Relaxed structures: Pna21 LiB3O5(100) on P63/mmc InSe(0001)

3 cells of LiB3O5(100) on 8 of InSe(0001), with [010] along [1-100]; the film is strained by +3.9% and −4.9% in the plane and −0.4% along its normal. The learned potential PET-MAD placed the film on the substrate, for up to three pairs of terminations. DFT then relaxed up to 6 Å on each side of the interface, with the rest of the substrate held and the rest of the film rigid, and the same atoms of each slab alone.

The strained slab of Pna21 LiB3O5(100) alone (90 B, 30 Li and 150 O atoms), relaxed in r2SCAN+rVV10:
270
Lattice="0 6.9726 0 -16.1025 0 0 0 0 33.6" pbc="T T F"
O -15.72 4.08 6.556
O -10.352 4.08 6.555
O -4.985 4.081 6.555
B -15.51 2.803 7.083
B -10.142 2.803 7.083
B -4.774 2.804 7.083
O -11.024 1.899 7.348
O -5.656 1.9 7.348
O -0.289 1.899 7.348
B -15.11 5.044 7.271
B -9.742 5.045 7.271
B -4.375 5.045 7.271
O -14.163 2.55 7.56
O -8.795 2.551 7.56
O -3.428 2.551 7.56
O -15.804 6.213 7.554
O -10.436 6.213 7.554
O -5.068 6.214 7.554
O -13.894 4.87 7.9
O -8.527 4.871 7.9
O -3.159 4.871 7.9
Li -14.868 0.852 7.976
Li -9.5 0.852 7.976
Li -4.133 0.853 7.976
B -13.602 3.562 8.279
B -8.235 3.563 8.279
B -2.867 3.563 8.279
B -11.308 5.986 8.602
B -5.94 5.986 8.602
B -0.573 5.986 8.602
O -12.287 6.907 8.914
O -6.919 6.907 8.914
O -1.552 6.907 8.914
Li -11.803 1.795 9.006
Li -6.435 1.796 9.006
Li -1.068 1.795 9.006
O -11.176 4.858 9.314
O -5.808 4.858 9.314
O -0.44 4.858 9.314
O -12.913 3.292 9.412
O -7.545 3.293 9.412
O -2.178 3.292 9.412
O -14.376 0.373 9.823
O -9.008 0.373 9.823
O -3.641 0.373 9.823
B -13.307 6.513 9.782
B -7.939 6.513 9.782
B -2.572 6.513 9.783
B -12.248 4.367 10.182
B -6.88 4.367 10.182
B -1.513 4.367 10.182
O -13.225 5.4 10.544
O -7.857 5.401 10.544
O -2.49 5.401 10.544
O -15.897 1.938 10.61
O -10.529 1.938 10.61
O -5.162 1.938 10.61
B -15.005 0.857 11.039
B -9.637 0.857 11.039
B -4.27 0.857 11.039
B -15.955 3.039 11.386
B -10.587 3.039 11.386
B -5.22 3.039 11.386
O -11.662 3.868 11.406
O -6.295 3.868 11.406
O -0.927 3.868 11.406
O -15.823 6.77 11.676
O -10.456 6.77 11.676
O -5.088 6.769 11.676
O -13.977 1.266 12.01
O -8.61 1.266 12.01
O -3.242 1.266 12.01
Li -14.599 5.29 12.013
Li -9.231 5.29 12.013
Li -3.864 5.29 12.013
O -14.898 3.422 12.206
O -9.531 3.422 12.206
O -4.163 3.422 12.206
B -13.98 2.459 12.633
B -8.613 2.459 12.633
B -3.245 2.459 12.633
B -11.296 0.127 12.698
B -5.928 0.127 12.698
B -0.56 0.127 12.698
O -12.209 6.131 13.125
O -6.841 6.131 13.125
O -1.474 6.131 13.125
O -11.289 1.321 13.32
O -5.922 1.321 13.32
O -0.554 1.321 13.32
Li -11.916 4.266 13.323
Li -6.548 4.266 13.323
Li -1.181 4.266 13.323
O -13.143 2.799 13.668
O -7.776 2.799 13.668
O -2.408 2.799 13.668
O -14.316 5.668 13.964
O -8.948 5.668 13.964
O -3.581 5.668 13.964
B -13.255 6.514 13.953
B -7.888 6.514 13.953
B -2.52 6.514 13.953
B -12.307 1.729 14.292
B -6.94 1.729 14.292
B -1.572 1.729 14.292
O -13.221 0.66 14.704
O -7.853 0.66 14.704
O -2.486 0.66 14.704
O -15.904 4.146 14.764
O -10.537 4.146 14.764
O -5.169 4.146 14.764
B -14.992 5.218 15.169
B -9.625 5.218 15.169
B -4.257 5.218 15.169
O -11.635 2.176 15.5
O -6.267 2.176 15.5
O -0.899 2.176 15.5
B -15.943 3.024 15.511
B -10.575 3.024 15.511
B -5.208 3.024 15.511
O -15.826 6.284 15.797
O -10.459 6.284 15.797
O -5.091 6.284 15.797
Li -14.598 0.779 16.146
Li -9.23 0.779 16.146
Li -3.863 0.779 16.146
O -13.977 4.806 16.143
O -8.61 4.806 16.143
O -3.242 4.806 16.143
O -14.896 2.646 16.338
O -9.528 2.646 16.338
O -4.161 2.646 16.338
B -13.981 3.611 16.765
B -8.613 3.611 16.765
B -3.246 3.611 16.765
B -11.296 5.944 16.832
B -5.929 5.944 16.832
B -0.561 5.944 16.832
O -12.213 6.908 17.259
O -6.846 6.908 17.259
O -1.478 6.908 17.259
Li -11.916 1.803 17.453
Li -6.548 1.803 17.453
Li -1.181 1.803 17.453
O -11.291 4.748 17.452
O -5.923 4.748 17.452
O -0.556 4.748 17.452
O -13.145 3.271 17.802
O -7.777 3.271 17.802
O -2.41 3.271 17.802
O -14.322 0.397 18.098
O -8.954 0.397 18.098
O -3.587 0.397 18.098
B -13.26 6.525 18.087
B -7.892 6.525 18.087
B -2.525 6.525 18.087
B -12.307 4.34 18.426
B -6.94 4.34 18.426
B -1.572 4.34 18.426
O -13.22 5.408 18.841
O -7.852 5.408 18.841
O -2.484 5.408 18.841
O -15.909 1.922 18.9
O -10.541 1.922 18.9
O -5.174 1.922 18.9
B -14.993 0.853 19.305
B -9.626 0.853 19.305
B -4.258 0.853 19.305
B -15.947 3.043 19.646
B -10.58 3.043 19.646
B -5.212 3.043 19.646
O -11.64 3.89 19.635
O -6.272 3.89 19.635
O -0.905 3.89 19.635
O -15.829 6.757 19.928
O -10.461 6.757 19.928
O -5.094 6.757 19.928
O -13.977 1.266 20.277
O -8.61 1.266 20.277
O -3.242 1.266 20.277
Li -14.599 5.29 20.28
Li -9.231 5.29 20.28
Li -3.864 5.29 20.28
O -14.898 3.422 20.473
O -9.531 3.422 20.473
O -4.163 3.422 20.473
B -13.98 2.459 20.9
B -8.613 2.459 20.9
B -3.245 2.459 20.9
B -11.296 0.127 20.966
B -5.928 0.127 20.966
B -0.56 0.127 20.966
O -12.209 6.131 21.393
O -6.841 6.131 21.393
O -1.474 6.131 21.393
O -11.289 1.321 21.588
O -5.922 1.321 21.588
O -0.554 1.321 21.588
Li -11.916 4.266 21.59
Li -6.548 4.266 21.59
Li -1.181 4.266 21.59
O -13.143 2.799 21.936
O -7.776 2.799 21.936
O -2.408 2.799 21.936
O -14.339 5.697 22.196
O -8.971 5.697 22.196
O -3.604 5.697 22.196
B -13.261 6.521 22.215
B -7.893 6.521 22.215
B -2.526 6.521 22.215
B -12.314 1.734 22.561
B -6.947 1.734 22.561
B -1.579 1.734 22.561
O -13.197 0.647 22.99
O -7.83 0.647 22.99
O -2.462 0.647 22.99
O -15.898 4.164 23.057
O -10.53 4.164 23.057
O -5.163 4.164 23.057
B -14.923 5.198 23.421
B -9.555 5.198 23.421
B -4.188 5.198 23.421
O -11.681 2.22 23.771
O -6.314 2.22 23.771
O -0.946 2.22 23.771
B -15.98 3.051 23.813
B -10.613 3.051 23.813
B -5.245 3.051 23.813
O -15.591 6.27 24.191
O -10.224 6.27 24.191
O -4.856 6.27 24.191
O -13.852 4.706 24.287
O -8.484 4.706 24.287
O -3.117 4.706 24.287
Li -14.481 0.792 24.592
Li -9.114 0.792 24.592
Li -3.746 0.792 24.592
O -14.962 2.656 24.68
O -9.594 2.656 24.68
O -4.227 2.656 24.68
B -13.987 3.578 24.995
B -8.619 3.578 24.995
B -3.252 3.578 24.995
B -10.916 5.998 25.32
B -5.549 5.998 25.32
B -0.181 5.998 25.32
Li -12.2 1.729 25.602
Li -6.832 1.729 25.602
Li -1.465 1.729 25.602
O -11.213 4.69 25.692
O -5.845 4.69 25.692
O -0.478 4.69 25.692
O -11.472 0.035 26.048
O -6.105 0.035 26.048
O -0.737 0.035 26.048
O -13.116 3.344 26.046
O -7.748 3.344 26.046
O -2.381 3.344 26.046
O -13.704 0.67 26.245
O -8.337 0.67 26.245
O -2.969 0.67 26.245
B -12.42 4.511 26.331
B -7.053 4.511 26.331
B -1.685 4.511 26.331
B -12.816 6.751 26.521
B -7.448 6.751 26.521
B -2.081 6.751 26.521
O -13.021 5.475 27.057
O -7.653 5.475 27.057
O -2.286 5.475 27.057
